Relaxed structures from a DFT study of Ru(C2H5)Cl3 adsorbed on Ru(0001)

They can include metastable forms and reference structures, such as a clean host or a free molecule. Learned potentials proposed many of the starting structures, and made any amorphous part.

A slab (C2Cl3H5Ru65), relaxed in rev-vdW-DF2 with the first 32 atoms held:
75
Lattice="10.8425 0 0 -5.4212 9.3898 0 0 0 25" pbc="T T F"
Ru 0 1.565 6
Ru 2.711 1.565 6
Ru 5.421 1.565 6
Ru 8.132 1.565 6
Ru -1.355 3.912 6
Ru 1.355 3.912 6
Ru 4.066 3.912 6
Ru 6.777 3.912 6
Ru -2.711 6.26 6
Ru 0 6.26 6
Ru 2.711 6.26 6
Ru 5.421 6.26 6
Ru -4.066 8.607 6
Ru -1.355 8.607 6
Ru 1.355 8.607 6
Ru 4.066 8.607 6
Ru 1.355 0.783 8.138
Ru 4.066 0.783 8.138
Ru 6.777 0.783 8.138
Ru 9.487 0.783 8.138
Ru 0 3.13 8.138
Ru 2.711 3.13 8.138
Ru 5.421 3.13 8.138
Ru 8.132 3.13 8.138
Ru -1.355 5.477 8.138
Ru 1.355 5.477 8.138
Ru 4.066 5.477 8.138
Ru 6.777 5.477 8.138
Ru -2.711 7.825 8.138
Ru 0 7.825 8.138
Ru 2.711 7.825 8.138
Ru 5.421 7.825 8.138
Ru 0.014 1.557 10.247
Ru 2.717 1.563 10.256
Ru 5.428 1.559 10.271
Ru 8.131 1.561 10.273
Ru -1.353 3.915 10.273
Ru 1.361 3.911 10.281
Ru 4.075 3.915 10.272
Ru 6.778 3.912 10.278
Ru -2.702 6.257 10.271
Ru 0.009 6.252 10.271
Ru 2.716 6.257 10.27
Ru 5.424 6.251 10.272
Ru -4.061 8.603 10.256
Ru -1.358 8.609 10.271
Ru 1.367 8.604 10.271
Ru 4.07 8.603 10.281
Ru 4.098 0.77 12.324
Ru 6.753 0.764 12.325
Ru 9.453 0.789 12.333
Ru 5.428 3.132 12.325
Ru 8.112 3.141 12.345
Ru -0.022 3.156 12.333
Ru -1.351 5.507 12.325
Ru 1.348 5.509 12.332
Ru 4.071 5.474 12.323
Ru 6.778 5.471 12.325
Ru -2.684 7.803 12.324
Ru 0 7.825 12.33
Ru 2.679 7.816 12.332
Ru 1.405 0.753 12.373
Ru 2.72 3.148 12.365
Ru 5.41 7.807 12.365
Cl 9.485 2.349 14.37
Ru 0.987 0.992 14.593
Cl 2.236 3.02 14.746
Cl 5.273 8.287 14.746
H 3.561 0.54 15.058
H -2.76 8.374 15.053
C 2.63 0.039 15.388
C 2.452 0.137 16.9
H 2.428 1.181 17.248
H -3.885 9.021 17.243
H -2.121 9.038 17.411

A slab (C2Cl3H5Ru65), relaxed in rev-vdW-DF2 with the first 32 atoms held:
75
Lattice="10.8425 0 0 -5.4212 9.3898 0 0 0 25" pbc="T T F"
Ru 0 1.565 6
Ru 2.711 1.565 6
Ru 5.421 1.565 6
Ru 8.132 1.565 6
Ru -1.355 3.912 6
Ru 1.355 3.912 6
Ru 4.066 3.912 6
Ru 6.777 3.912 6
Ru -2.711 6.26 6
Ru 0 6.26 6
Ru 2.711 6.26 6
Ru 5.421 6.26 6
Ru -4.066 8.607 6
Ru -1.355 8.607 6
Ru 1.355 8.607 6
Ru 4.066 8.607 6
Ru 1.355 0.783 8.138
Ru 4.066 0.783 8.138
Ru 6.777 0.783 8.138
Ru 9.487 0.783 8.138
Ru 0 3.13 8.138
Ru 2.711 3.13 8.138
Ru 5.421 3.13 8.138
Ru 8.132 3.13 8.138
Ru -1.355 5.477 8.138
Ru 1.355 5.477 8.138
Ru 4.066 5.477 8.138
Ru 6.777 5.477 8.138
Ru -2.711 7.825 8.138
Ru 0 7.825 8.138
Ru 2.711 7.825 8.138
Ru 5.421 7.825 8.138
Ru -1.348 3.892 10.245
Ru 0.006 1.558 10.274
Ru 2.715 1.562 10.274
Ru 5.428 1.56 10.272
Ru 8.137 1.56 10.275
Ru 1.362 3.909 10.269
Ru 4.07 3.912 10.266
Ru 6.783 3.918 10.269
Ru -2.709 6.262 10.266
Ru 0.024 6.269 10.261
Ru 2.723 6.258 10.28
Ru 5.434 6.256 10.282
Ru -4.057 8.606 10.27
Ru -1.352 8.605 10.271
Ru 1.37 8.61 10.266
Ru 4.069 8.607 10.28
Ru 1.361 0.771 12.325
Ru 4.038 0.793 12.327
Ru 6.795 0.787 12.32
Ru 9.489 0.769 12.328
Ru 0.011 3.124 12.34
Ru 2.731 3.123 12.326
Ru 5.396 3.11 12.326
Ru -1.329 5.491 12.284
Ru 1.384 5.456 12.342
Ru 4.064 5.479 12.325
Ru 2.745 7.839 12.331
Ru 5.396 7.839 12.329
Ru 8.089 3.109 12.359
Ru 6.78 5.487 12.401
Ru -2.713 7.837 12.354
Ru 0.005 7.871 12.357
Cl 0.015 4.656 14.333
Cl 7.325 4.277 14.491
Ru -2.194 6.283 14.53
Cl -0.518 7.972 14.72
H 6.16 7.144 15.172
H -3.523 8.531 15.242
C -3.654 7.454 15.401
H -2.191 6.233 16.534
C -3.098 6.925 16.698
H 7.043 6.286 17.249
H -2.675 7.707 17.342

A slab (C2Cl3H5Ru65), relaxed in rev-vdW-DF2 with the first 32 atoms held:
75
Lattice="10.8425 0 0 -5.4212 9.3898 0 0 0 25" pbc="T T F"
Ru 0 1.565 6
Ru 2.711 1.565 6
Ru 5.421 1.565 6
Ru 8.132 1.565 6
Ru -1.355 3.912 6
Ru 1.355 3.912 6
Ru 4.066 3.912 6
Ru 6.777 3.912 6
Ru -2.711 6.26 6
Ru 0 6.26 6
Ru 2.711 6.26 6
Ru 5.421 6.26 6
Ru -4.066 8.607 6
Ru -1.355 8.607 6
Ru 1.355 8.607 6
Ru 4.066 8.607 6
Ru 1.355 0.783 8.138
Ru 4.066 0.783 8.138
Ru 6.777 0.783 8.138
Ru 9.487 0.783 8.138
Ru 0 3.13 8.138
Ru 2.711 3.13 8.138
Ru 5.421 3.13 8.138
Ru 8.132 3.13 8.138
Ru -1.355 5.477 8.138
Ru 1.355 5.477 8.138
Ru 4.066 5.477 8.138
Ru 6.777 5.477 8.138
Ru -2.711 7.825 8.138
Ru 0 7.825 8.138
Ru 2.711 7.825 8.138
Ru 5.421 7.825 8.138
Ru 0.007 6.242 10.248
Ru -1.372 8.619 10.236
Ru 1.378 8.613 10.236
Ru 0.015 1.565 10.29
Ru 2.722 1.572 10.282
Ru 5.428 1.565 10.29
Ru 8.139 1.57 10.271
Ru -1.344 3.906 10.266
Ru 1.366 3.917 10.284
Ru 4.068 3.911 10.269
Ru 6.784 3.906 10.269
Ru -2.704 6.254 10.273
Ru 2.714 6.256 10.295
Ru 5.425 6.26 10.27
Ru -4.057 8.605 10.28
Ru 4.08 8.597 10.272
Ru 0 7.838 12.231
Ru 1.351 0.797 12.332
Ru 6.813 0.811 12.337
Ru 9.538 0.803 12.319
Ru 0.008 3.104 12.329
Ru 2.718 3.139 12.332
Ru 8.14 3.136 12.319
Ru 5.425 3.159 12.334
Ru -1.39 5.455 12.348
Ru 4.099 5.462 12.333
Ru 6.736 5.455 12.324
Ru 2.748 7.838 12.349
Ru 5.438 7.824 12.326
Ru 4.082 0.774 12.376
Ru -2.734 7.777 12.356
Ru 1.36 5.48 12.453
H 1.385 4.871 14.23
Cl -1.775 6.564 14.509
Ru 0.364 7.623 14.504
Cl 2.342 9.003 14.493
Cl 4.514 0.389 14.734
C 1.287 5.784 14.965
H 3.428 6.24 15.042
H 0.51 5.332 15.613
C 2.62 5.876 15.698
H 2.925 4.887 16.084
H 2.555 6.561 16.558

A slab (C2Cl3H5Ru65), relaxed in rev-vdW-DF2 with the first 32 atoms held:
75
Lattice="10.8425 0 0 -5.4212 9.3898 0 0 0 25" pbc="T T F"
Ru 0 1.565 6
Ru 2.711 1.565 6
Ru 5.421 1.565 6
Ru 8.132 1.565 6
Ru -1.355 3.912 6
Ru 1.355 3.912 6
Ru 4.066 3.912 6
Ru 6.777 3.912 6
Ru -2.711 6.26 6
Ru 0 6.26 6
Ru 2.711 6.26 6
Ru 5.421 6.26 6
Ru -4.066 8.607 6
Ru -1.355 8.607 6
Ru 1.355 8.607 6
Ru 4.066 8.607 6
Ru 1.355 0.783 8.138
Ru 4.066 0.783 8.138
Ru 6.777 0.783 8.138
Ru 9.487 0.783 8.138
Ru 0 3.13 8.138
Ru 2.711 3.13 8.138
Ru 5.421 3.13 8.138
Ru 8.132 3.13 8.138
Ru -1.355 5.477 8.138
Ru 1.355 5.477 8.138
Ru 4.066 5.477 8.138
Ru 6.777 5.477 8.138
Ru -2.711 7.825 8.138
Ru 0 7.825 8.138
Ru 2.711 7.825 8.138
Ru 5.421 7.825 8.138
Ru 4.09 8.616 10.224
Ru 0.001 1.568 10.274
Ru 2.714 1.561 10.301
Ru 5.427 1.563 10.27
Ru 8.137 1.568 10.288
Ru -1.351 3.906 10.273
Ru 1.358 3.903 10.258
Ru 4.073 3.905 10.267
Ru 6.781 3.908 10.266
Ru -2.708 6.256 10.272
Ru 0.001 6.252 10.289
Ru 2.712 6.254 10.257
Ru 5.428 6.259 10.286
Ru -4.055 8.599 10.275
Ru -1.354 8.601 10.265
Ru 1.359 8.6 10.261
Ru 1.36 0.788 12.33
Ru 4.041 0.792 12.331
Ru 6.746 0.797 12.342
Ru 9.499 0.788 12.348
Ru 0.001 3.132 12.325
Ru 2.708 3.107 12.33
Ru 5.437 3.135 12.323
Ru 8.128 3.153 12.335
Ru 4.067 5.43 12.346
Ru -1.394 5.453 12.334
Ru 1.326 5.509 12.34
Ru 6.794 5.461 12.332
Ru -2.724 7.815 12.324
Ru 2.701 7.808 12.316
Ru 5.44 7.839 12.35
Ru 0.019 7.787 12.369
Cl 3.997 8.595 14.332
Cl 0.468 9.184 14.494
Cl 3.195 5.253 14.631
Ru 1.705 7.113 14.553
H 0.208 4.968 15.237
H -0.841 6.443 15.19
C 0.162 6.051 15.41
H 1.705 7.158 16.559
C 0.758 6.519 16.713
H 1.13 5.699 17.341
H 0.102 7.191 17.28

A slab (C2Cl3H5Ru65), relaxed in rev-vdW-DF2 with the first 32 atoms held:
75
Lattice="10.8425 0 0 -5.4212 9.3898 0 0 0 25" pbc="T T F"
Ru 0 1.565 6
Ru 2.711 1.565 6
Ru 5.421 1.565 6
Ru 8.132 1.565 6
Ru -1.355 3.912 6
Ru 1.355 3.912 6
Ru 4.066 3.912 6
Ru 6.777 3.912 6
Ru -2.711 6.26 6
Ru 0 6.26 6
Ru 2.711 6.26 6
Ru 5.421 6.26 6
Ru -4.066 8.607 6
Ru -1.355 8.607 6
Ru 1.355 8.607 6
Ru 4.066 8.607 6
Ru 1.355 0.783 8.138
Ru 4.066 0.783 8.138
Ru 6.777 0.783 8.138
Ru 9.487 0.783 8.138
Ru 0 3.13 8.138
Ru 2.711 3.13 8.138
Ru 5.421 3.13 8.138
Ru 8.132 3.13 8.138
Ru -1.355 5.477 8.138
Ru 1.355 5.477 8.138
Ru 4.066 5.477 8.138
Ru 6.777 5.477 8.138
Ru -2.711 7.825 8.138
Ru 0 7.825 8.138
Ru 2.711 7.825 8.138
Ru 5.421 7.825 8.138
Ru 1.358 3.877 10.243
Ru -0.025 6.272 10.243
Ru 2.749 6.278 10.222
Ru -0.001 1.572 10.275
Ru 2.711 1.56 10.277
Ru 5.421 1.56 10.263
Ru 8.145 1.566 10.268
Ru -1.336 3.913 10.294
Ru 4.072 3.907 10.269
Ru 6.784 3.913 10.272
Ru -2.705 6.255 10.274
Ru 5.423 6.251 10.293
Ru -4.061 8.602 10.291
Ru -1.354 8.604 10.272
Ru 1.359 8.605 10.269
Ru 4.067 8.609 10.29
Ru 1.345 5.466 12.184
Ru 1.36 0.746 12.329
Ru 4.069 0.778 12.322
Ru 6.78 0.826 12.323
Ru 9.479 0.765 12.333
Ru 2.754 3.113 12.346
Ru 5.458 3.108 12.324
Ru 8.098 3.102 12.324
Ru 6.76 5.481 12.331
Ru -2.744 7.844 12.332
Ru 5.435 7.832 12.335
Ru 0.02 7.872 12.346
Ru -1.376 5.489 12.413
Ru 4.051 5.451 12.358
Ru 2.684 7.822 12.352
Ru 0.01 3.121 12.523
H -0.487 2.269 14.045
Cl 2.99 4.39 14.486
Ru 0.622 4.933 14.451
Cl 1.294 7.413 14.459
Cl -1.609 5.63 14.803
C 0.018 2.997 14.883
H 1.858 1.809 15.052
H -0.917 3.151 15.455
C 0.972 2.084 15.645
H 0.462 1.152 15.941
H 1.321 2.578 16.566
